Relaxed structures from a DFT study of In on Si's site at the 30° Shockley partial in Si (Fd-3m)

They can include metastable forms and reference structures, such as a clean host or a free molecule. Learned potentials proposed many of the starting structures, and made any amorphous part.

The defect in the dipole's cell (InSi575, charge -1), relaxed in r2SCAN:
576
Lattice="20.5541 -18.8822 0.9265 19.5229 18.8822 -0.7957 0 0 15.3992" pbc="T T T"
Si 11.993 9.023 -0.31
Si 27.566 9.823 -0.271
Si 25.381 6.674 -0.177
Si 25.36 9.022 -0.188
Si 14.232 9.808 -0.198
Si 14.257 12.176 -0.178
Si 16.55 3.53 -0.082
Si 23.227 3.53 -0.068
Si 16.5 5.887 -0.148
Si 23.172 5.883 -0.124
Si 18.725 6.667 -0.121
Si 18.706 9.023 -0.137
Si 20.929 9.807 -0.135
Si 20.938 12.164 -0.108
Si 16.499 12.953 -0.116
Si 23.157 12.951 -0.135
Si 23.193 15.307 -0.07
Si 21.019 2.74 -0.042
Si 16.558 15.313 -0.046
Si 18.801 16.106 -0.021
Si 12.379 -0.413 0.14
Si 18.915 -0.398 0.084
Si 14.55 0.386 0.069
Si 21.12 0.386 0.065
Si 27.76 0.459 0.08
Si 12.422 -2.781 0.264
Si 25.763 -2.745 0.266
Si 28.085 -6.672 0.416
Si 10.288 -6.037 0.431
Si 10.284 -3.729 0.433
Si 30.335 -5.889 0.547
Si 30.34 -3.524 0.503
Si 8.047 -6.728 0.55
Si 5.877 -2.773 0.667
Si 32.596 -2.733 0.833
Si 5.953 -0.392 0.845
Si 3.789 0.41 0.935
Si 39.553 -0.407 1.06
Si 37.362 0.396 1.108
Si 4.064 2.764 1.159
Si 6.332 3.529 1.242
Si 32.8 -0.381 1.261
Si 6.376 5.892 1.321
Si 33.108 3.603 1.421
Si 33.129 5.942 1.47
Si 8.625 6.643 1.523
Si 30.898 2.865 1.634
Si 28.698 6.714 1.598
Si 28.687 9.052 1.624
Si 10.882 9.816 1.6
Si 9.185 -0.626 1.713
Si 10.949 2.692 1.681
Si 13.136 5.875 1.685
Si 15.357 9.028 1.74
Si 24.251 9.803 1.747
Si 13.173 3.512 1.764
Si 26.536 3.577 1.804
Si 19.841 5.88 1.813
Si 26.492 5.92 1.75
Si 15.367 6.666 1.762
Si 22.058 6.665 1.801
Si 22.036 9.018 1.787
Si 17.589 9.809 1.784
Si 17.606 12.169 1.811
Si 24.252 12.151 1.771
Si 19.836 12.954 1.826
Si 17.679 2.742 1.866
Si 24.346 2.747 1.861
Si 19.896 3.525 1.871
Si 19.888 15.311 1.896
Si 22.113 16.109 1.878
Si 15.596 -0.403 2.043
Si 22.246 -0.4 2
Si 28.798 -0.376 2.005
Si 11.244 0.365 2.036
Si 17.8 0.389 2.006
Si 24.44 0.388 1.968
Si 17.963 -16.117 2.085
Si 20.188 -15.32 2.072
Si 20.238 -12.963 2.146
Si 20.178 -3.536 2.118
Si 15.726 -2.756 2.129
Si 22.395 -2.753 2.127
Si 15.818 -12.161 2.196
Si 22.468 -12.179 2.166
Si 15.82 -9.811 2.225
Si 22.486 -9.819 2.198
Si 18.035 -9.028 2.19
Si 24.718 -9.041 2.248
Si 18.015 -6.675 2.18
Si 24.708 -6.679 2.229
Si 13.57 -5.907 2.24
Si 20.231 -5.891 2.173
Si 13.527 -3.555 2.191
Si 26.899 -3.529 2.236
Si 11.386 -9.066 2.342
Si 26.94 -5.893 2.312
Si 9.17 -2.885 2.324
Si 29.123 -2.71 2.323
Si 30.873 0.608 2.261
Si 29.201 -9.859 2.412
Si 11.374 -6.728 2.367
Si 31.459 -6.694 2.493
Si 6.941 -5.956 2.494
Si 6.961 -3.618 2.541
Si 33.701 -5.912 2.668
Si 33.746 -3.545 2.739
Si 7.258 0.365 2.693
Si 36.013 -2.776 2.815
Si 2.719 -0.405 2.853
Si 0.53 0.4 2.902
Si 36.284 -0.418 3.024
Si 34.115 0.378 3.107
Si 7.478 2.705 3.15
Si 34.195 2.76 3.295
Si 32.024 6.713 3.415
Si 9.748 3.43 3.538
Si 29.787 3.713 3.528
Si 9.753 5.82 3.482
Si 29.783 6.022 3.534
Si 11.997 9.014 3.549
Si 11.991 6.637 3.588
Si 27.579 9.813 3.576
Si 14.317 2.732 3.73
Si 27.646 2.771 3.717
Si 16.494 5.882 3.703
Si 23.177 5.886 3.726
Si 18.719 6.665 3.729
Si 25.383 6.693 3.679
Si 18.705 9.023 3.711
Si 25.361 9.038 3.667
Si 14.233 9.809 3.656
Si 20.928 9.809 3.714
Si 14.255 12.179 3.68
Si 20.944 12.166 3.739
Si 16.496 12.953 3.741
Si 23.165 12.956 3.711
Si 21.022 2.743 3.808
Si 16.541 3.524 3.769
Si 23.23 3.531 3.781
Si 16.55 15.313 3.814
Si 23.215 15.312 3.774
Si 18.79 16.107 3.835
Si 18.942 -0.397 3.93
Si 25.516 -0.397 3.931
Si 14.435 0.382 3.948
Si 21.141 0.389 3.916
Si 27.692 0.4 3.89
Si 21.276 -16.115 3.989
Si 16.879 -15.317 4.034
Si 23.518 -15.32 4.017
Si 19.055 -2.751 4.032
Si 12.223 -0.431 4.046
Si 16.915 -12.96 4.103
Si 23.575 -12.961 4.094
Si 19.134 -12.173 4.08
Si 19.144 -9.816 4.112
Si 21.368 -9.033 4.119
Si 21.35 -6.676 4.107
Si 16.901 -5.894 4.106
Si 23.576 -5.896 4.139
Si 16.848 -3.541 4.054
Si 23.525 -3.539 4.077
Si 12.415 -2.777 4.122
Si 25.745 -2.745 4.123
Si 25.818 -12.187 4.162
Si 12.506 -9.837 4.238
Si 25.844 -9.819 4.187
Si 14.711 -9.031 4.16
Si 14.692 -6.682 4.153
Si 28.085 -9.041 4.307
Si 28.093 -6.66 4.264
Si 10.244 -5.915 4.288
Si 10.224 -3.555 4.297
Si 30.34 -3.453 4.308
Si 8.044 -6.724 4.401
Si 30.333 -5.845 4.364
Si 5.919 -2.791 4.508
Si 6.136 -0.43 4.631
Si 32.628 -2.736 4.66
Si 3.931 0.393 4.736
Si 30.932 0.611 4.718
Si 39.497 -0.407 4.945
Si 32.988 -0.402 5.013
Si 37.305 0.395 5.004
Si 4.085 2.757 4.998
Si 6.347 3.521 5.075
Si 33.133 3.61 5.243
Si 6.386 5.889 5.161
Si 33.138 5.948 5.315
Si 30.93 2.867 5.359
Si 8.632 6.645 5.368
Si 10.877 9.84 5.439
Si 10.922 2.677 5.547
Si 13.13 5.858 5.539
Si 28.691 6.728 5.495
Si 28.684 9.063 5.497
Si 13.16 3.493 5.62
Si 26.539 3.552 5.641
Si 26.494 5.906 5.593
Si 15.362 6.657 5.613
Si 22.056 6.667 5.648
Si 15.357 9.021 5.589
Si 22.033 9.02 5.636
Si 17.59 9.804 5.634
Si 24.245 9.813 5.597
Si 24.245 12.157 5.626
Si 28.99 -0.351 5.718
Si 17.68 2.744 5.713
Si 24.342 2.747 5.715
Si 19.894 3.529 5.719
Si 19.841 5.883 5.66
Si 17.613 12.163 5.658
Si 19.842 12.953 5.673
Si 19.898 15.31 5.738
Si 22.125 16.11 5.718
Si 15.621 -0.404 5.848
Si 17.812 0.391 5.829
Si 17.955 -16.116 5.943
Si 20.183 -15.317 5.927
Si 22.241 -0.4 5.866
Si 24.439 0.391 5.851
Si 20.236 -12.96 5.998
Si 15.824 -12.156 6.042
Si 22.465 -12.171 6.018
Si 22.488 -9.812 6.048
Si 18.038 -9.025 6.042
Si 18.014 -6.673 6.034
Si 20.231 -5.89 6.026
Si 13.533 -3.558 6.04
Si 20.175 -3.535 5.971
Si 15.729 -2.757 5.971
Si 22.391 -2.752 5.982
Si 11.089 0.346 5.988
Si 15.822 -9.807 6.075
Si 24.722 -9.03 6.1
Si 24.718 -6.666 6.079
Si 13.574 -5.91 6.082
Si 26.921 -3.506 6.082
Si 11.386 -9.068 6.167
Si 11.378 -6.732 6.168
Si 26.953 -5.875 6.159
Si 29.159 -2.686 6.161
Si 29.203 -9.854 6.259
Si 31.446 -6.657 6.331
Si 6.935 -5.957 6.349
Si 9.143 -2.874 6.303
Si 6.943 -3.62 6.421
Si 33.693 -5.899 6.523
Si 33.731 -3.53 6.604
Si 2.787 -0.404 6.646
Si 7.092 0.394 6.648
Si 35.997 -2.766 6.672
Si 0.598 0.4 6.706
Si 36.17 -0.401 6.916
Si 9.141 -0.622 6.96
Si 33.966 0.418 7.018
Si 7.448 2.724 7.02
Si 34.163 2.782 7.153
Si 9.746 5.827 7.335
Si 32.029 6.717 7.263
Si 9.732 3.439 7.394
Si 29.845 3.562 7.357
Si 29.825 5.917 7.373
Si 11.987 6.641 7.431
Si 11.997 9.018 7.385
Si 27.564 9.829 7.428
Si 25.373 6.69 7.514
Si 25.355 9.034 7.507
Si 14.234 9.808 7.5
Si 14.26 12.176 7.522
Si 27.862 0.424 7.644
Si 14.331 2.732 7.579
Si 27.659 2.773 7.558
Si 16.549 3.531 7.619
Si 23.223 3.531 7.631
Si 16.499 5.887 7.553
Si 23.168 5.885 7.574
Si 18.724 6.668 7.58
Si 18.706 9.024 7.564
Si 20.929 9.809 7.566
Si 20.938 12.165 7.593
Si 16.503 12.952 7.582
Si 23.157 12.954 7.567
Si 23.193 15.309 7.631
Si 25.641 -0.386 7.747
Si 21.014 2.742 7.655
Si 16.563 15.312 7.653
Si 18.805 16.107 7.676
Si 21.292 -16.114 7.831
Si 12.377 -0.413 7.842
Si 18.901 -0.399 7.781
Si 14.548 0.386 7.772
Si 21.1 0.387 7.762
Si 16.864 -15.317 7.888
Si 23.531 -15.321 7.857
Si 23.583 -12.962 7.937
Si 19.132 -12.172 7.931
Si 16.841 -3.538 7.906
Si 23.537 -3.529 7.924
Si 19.048 -2.751 7.885
Si 16.91 -12.959 7.955
Si 25.825 -12.191 8.006
Si 19.147 -9.815 7.962
Si 25.847 -9.821 8.035
Si 14.707 -9.033 8.01
Si 21.371 -9.029 7.97
Si 14.682 -6.684 8.006
Si 21.358 -6.671 7.956
Si 16.893 -5.892 7.957
Si 23.585 -5.888 7.988
Si 12.422 -2.78 7.965
Si 25.764 -2.738 7.97
Si 12.493 -9.819 8.088
Si 28.092 -6.656 8.115
Si 10.287 -6.035 8.131
Si 10.283 -3.727 8.133
Si 28.086 -9.038 8.155
Si 8.046 -6.723 8.25
Si 30.328 -5.832 8.219
Si 30.328 -3.436 8.177
Si 5.878 -2.772 8.367
Si 32.605 -2.713 8.529
Si 5.952 -0.391 8.545
Si 3.789 0.411 8.635
Si 39.573 -0.407 8.749
Si 37.389 0.398 8.793
Si 4.065 2.765 8.858
Si 6.332 3.53 8.941
Si 32.848 -0.369 8.952
Si 6.377 5.894 9.019
Si 33.12 3.612 9.12
Si 33.136 5.95 9.169
Si 8.626 6.647 9.221
Si 30.907 2.893 9.316
Si 28.697 6.724 9.299
Si 28.686 9.06 9.323
Si 10.882 9.827 9.28
Si 9.184 -0.626 9.415
Si 10.949 2.692 9.382
Si 13.137 5.876 9.384
Si 26.493 5.922 9.421
Si 15.356 9.029 9.44
Si 24.252 9.803 9.448
Si 13.173 3.513 9.465
Si 26.536 3.58 9.473
Si 19.842 5.881 9.513
Si 15.367 6.667 9.462
Si 22.059 6.665 9.502
Si 22.036 9.018 9.487
Si 17.588 9.81 9.485
Si 17.605 12.17 9.513
Si 24.252 12.151 9.473
Si 19.835 12.955 9.527
Si 28.842 -0.353 9.638
Si 24.454 0.387 9.643
Si 17.679 2.743 9.566
Si 24.348 2.746 9.553
Si 19.896 3.526 9.572
Si 19.887 15.312 9.597
Si 22.112 16.11 9.58
Si 15.595 -0.402 9.745
Si 22.254 -0.397 9.671
Si 11.244 0.365 9.738
Si 17.799 0.39 9.708
Si 17.97 -16.115 9.783
Si 20.193 -15.317 9.77
Si 20.242 -12.96 9.845
Si 20.183 -3.533 9.818
Si 15.726 -2.755 9.83
Si 22.4 -2.749 9.829
Si 15.823 -12.154 9.895
Si 22.471 -12.175 9.865
Si 15.823 -9.806 9.924
Si 22.489 -9.815 9.897
Si 18.039 -9.024 9.889
Si 24.722 -9.035 9.948
Si 18.018 -6.671 9.879
Si 24.715 -6.671 9.93
Si 13.571 -5.906 9.94
Si 20.234 -5.888 9.872
Si 13.527 -3.553 9.891
Si 26.913 -3.514 9.937
Si 30.921 0.636 9.9
Si 11.387 -9.063 10.041
Si 26.947 -5.881 10.014
Si 9.169 -2.885 10.025
Si 29.134 -2.683 10.039
Si 29.202 -9.854 10.108
Si 11.375 -6.727 10.066
Si 31.458 -6.679 10.165
Si 6.941 -5.956 10.196
Si 6.96 -3.618 10.243
Si 33.701 -5.905 10.362
Si 33.745 -3.538 10.44
Si 7.256 0.366 10.394
Si 36.017 -2.773 10.509
Si 2.718 -0.404 10.554
Si 0.529 0.4 10.603
Si 36.33 -0.42 10.705
Si 34.178 0.382 10.789
Si 7.477 2.706 10.85
Si 34.202 2.764 10.997
Si 32.028 6.718 11.114
Si 9.747 3.432 11.237
Si 29.79 3.717 11.219
Si 9.752 5.823 11.18
Si 29.787 6.024 11.23
Si 11.993 9.025 11.239
Si 11.989 6.645 11.282
Si 27.581 9.809 11.279
Si 14.318 2.733 11.431
Si 27.633 2.804 11.383
Si 16.494 5.882 11.403
Si 23.182 5.882 11.423
Si 18.72 6.665 11.43
Si 25.392 6.677 11.37
Si 18.705 9.023 11.412
Si 25.366 9.026 11.362
Si 14.23 9.814 11.353
Si 20.929 9.808 11.415
Si 14.25 12.183 11.377
Si 20.943 12.166 11.44
Si 16.493 12.956 11.44
Si 23.166 12.953 11.413
Si 27.66 0.47 11.46
Si 21.028 2.742 11.504
Si 16.543 3.524 11.47
Si 23.236 3.528 11.478
Si 16.546 15.316 11.514
Si 23.214 15.311 11.475
Si 18.786 16.108 11.535
Si 18.956 -0.395 11.624
Si 25.525 -0.384 11.598
Si 21.16 0.389 11.604
Si 21.276 -16.115 11.689
Si 16.883 -15.312 11.731
Si 23.518 -15.321 11.717
Si 19.059 -2.749 11.732
Si 12.225 -0.431 11.747
Si 14.437 0.384 11.651
Si 16.92 -12.955 11.801
Si 23.575 -12.962 11.793
Si 19.138 -12.169 11.778
Si 19.148 -9.812 11.811
Si 21.371 -9.03 11.818
Si 21.355 -6.672 11.805
Si 16.904 -5.891 11.805
Si 23.58 -5.892 11.838
Si 16.851 -3.539 11.754
Si 23.544 -3.532 11.777
Si 12.415 -2.777 11.822
Si 25.768 -2.733 11.83
Si 25.818 -12.187 11.861
Si 12.509 -9.834 11.936
Si 25.844 -9.821 11.886
Si 14.714 -9.027 11.859
Si 14.694 -6.679 11.852
Si 28.085 -9.039 12.005
Si 28.097 -6.659 11.964
Si 10.244 -5.917 11.989
Si 30.346 -5.855 12.045
Si 10.225 -3.556 11.997
Si 30.348 -3.477 12.021
Si 8.045 -6.727 12.103
Si 5.918 -2.792 12.21
Si 6.132 -0.43 12.333
Si 31.067 0.664 12.301
Si 32.632 -2.725 12.359
Si 3.925 0.392 12.44
Si 39.494 -0.406 12.65
Si 33.057 -0.398 12.679
Si 37.301 0.394 12.708
Si 4.083 2.756 12.698
Si 6.346 3.52 12.775
Si 33.143 3.637 12.942
Si 6.385 5.887 12.861
Si 30.957 2.875 13.036
Si 33.152 5.966 13.015
Si 8.631 6.645 13.067
Si 10.877 9.838 13.137
Si 10.922 2.678 13.246
Si 13.127 5.865 13.238
Si 28.696 6.715 13.198
Si 28.687 9.053 13.199
Si 13.158 3.498 13.319
Si 26.544 3.543 13.342
Si 26.498 5.895 13.294
Si 15.361 6.659 13.312
Si 22.062 6.664 13.347
Si 15.354 9.023 13.288
Si 22.036 9.016 13.335
Si 17.588 9.805 13.333
Si 24.251 9.8 13.297
Si 24.248 12.148 13.326
Si 17.685 2.744 13.412
Si 24.346 2.745 13.413
Si 19.901 3.526 13.418
Si 19.845 5.881 13.36
Si 17.609 12.165 13.358
Si 19.839 12.953 13.373
Si 19.894 15.311 13.439
Si 22.122 16.109 13.419
Si 15.631 -0.403 13.548
In 29.047 -0.363 13.461
Si 17.826 0.391 13.528
Si 24.457 0.392 13.539
Si 17.951 -16.117 13.643
Si 20.179 -15.321 13.628
Si 22.258 -0.397 13.559
Si 20.232 -12.964 13.698
Si 22.46 -12.179 13.718
Si 15.834 -12.143 13.74
Si 22.481 -9.822 13.748
Si 18.043 -9.019 13.741
Si 18.018 -6.668 13.733
Si 20.235 -5.887 13.725
Si 13.534 -3.558 13.74
Si 20.182 -3.533 13.669
Si 15.732 -2.756 13.671
Si 22.398 -2.751 13.679
Si 11.089 0.347 13.687
Si 15.829 -9.798 13.774
Si 24.712 -9.047 13.799
Si 24.705 -6.69 13.777
Si 13.576 -5.91 13.782
Si 26.93 -3.545 13.792
Si 11.387 -9.07 13.867
Si 11.379 -6.734 13.867
Si 26.931 -5.902 13.859
Si 29.188 -2.859 13.925
Si 29.201 -9.854 13.957
Si 31.445 -6.663 14.029
Si 6.935 -5.96 14.05
Si 9.143 -2.875 14.002
Si 6.943 -3.623 14.121
Si 33.689 -5.899 14.224
Si 33.729 -3.529 14.301
Si 7.092 0.394 14.347
Si 35.991 -2.765 14.374
Si 2.779 -0.404 14.351
Si 0.587 0.398 14.414
Si 36.151 -0.399 14.624
Si 9.141 -0.623 14.658
Si 33.943 0.421 14.724
Si 7.448 2.723 14.72
Si 34.155 2.785 14.851
Si 9.745 5.828 15.034
Si 32.025 6.712 14.962
Si 9.732 3.44 15.093
Si 29.844 3.52 15.053
Si 29.828 5.887 15.075
Si 11.985 6.645 15.133
Si 14.331 2.733 15.276
Si 27.637 2.784 15.29
Si 21.287 -16.116 15.532
Si 25.596 -0.39 15.477
Si 16.859 -15.319 15.588
Si 23.527 -15.325 15.558
Si 23.579 -12.966 15.637
Si 19.129 -12.175 15.632
Si 16.843 -3.538 15.605
Si 23.538 -3.535 15.622
Si 19.051 -2.751 15.582
Si 16.907 -12.961 15.654
Si 25.821 -12.197 15.707
Si 19.145 -9.817 15.662
Si 25.842 -9.83 15.735
Si 14.706 -9.035 15.71
Si 21.368 -9.033 15.67
Si 14.682 -6.685 15.706
Si 21.355 -6.675 15.656
Si 16.893 -5.892 15.656
Si 23.58 -5.895 15.686
Si 12.491 -9.824 15.788
Si 28.081 -9.049 15.857
